Y3Co2In4 (P-6)

The starting structure is a guess, made by putting other elements into another crystal's structure, and relaxing or resizing it with learned potentials.

How was it computed?
Structure relaxed by r2SCAN in our DFT code. Relaxed separately: the hybrid HSE06 (our DFT code), PBEsol (our DFT code) and the machine-learned potential PET-OMat-S.

Computing times, on virtual CPUs of a shared AMD EPYC server
Method | k-points | One run
r2SCAN (our DFT code) | 5×5×9 | 67 s on 1 CPU
r2SCAN (GPAW) | 5×5×9 | not given
PBEsol (our DFT code) | 5×5×9 | 34 s on 1 CPU
r2SCAN+rVV10 (our DFT code) | 5×5×9 | 38 s on 1 CPU
rMS-RPBEl (VASP) | 5×5×9 | not given
HSE06 (our DFT code) | 5×5×9 | 54 s on 8 CPUs
PET-OMat-S | n/a | under 1 s on 1 CPU
One run is the wall time to compute the 9-atom cell from scratch, at fixed geometry with those k-points, plus any analysis of its bands, orbitals and charges, which differs between methods.

The properties listed below are for a state with no moment on Co. HSE06 tends to make a metal's bands too wide and its moments too large, so a GGA is often nearer to measurement. The density of states is a broadened average over interpolated bands, and can be 20% or more from the value at the Fermi level itself.

Where are the atoms?
data_Y3Co2In4
_symmetry_space_group_name_H-M 'P-6'
_symmetry_Int_Tables_number 174
_cell_length_a 7.807
_cell_length_b 7.807
_cell_length_c 3.654
_cell_angle_alpha 90
_cell_angle_beta 90
_cell_angle_gamma 120
loop_
_atom_site_label
_atom_site_fract_x
_atom_site_fract_y
_atom_site_fract_z
Co1 0 0 0
Co2 0.3333 0.6667 0.5
Y1 0.0384 0.6188 0
In1 0.6667 0.3333 0.5
In2 0.2505 0.0011 0.5

What does the calculation predict?
Property | r2SCAN | HSE06 | PBEsol | PET-OMat-S
Formation energy (eV/atom) | −0.401 | −0.318 | −0.429 | −0.383
Volume per atom (Å³) | 21.43 | 21.38 | 20.79 | 21.87
Bulk modulus (GPa) | n/a | n/a | n/a | 72
Density of states at E_F (states/eV per atom) | 0.77 | 0.49 | 0.82 | n/a

It has no band gap in r2SCAN. It has none in HSE06 either.

What is known of its stability?
At 0 K, PET-OMat-S finds no imaginary vibration in a supercell of 18 atoms.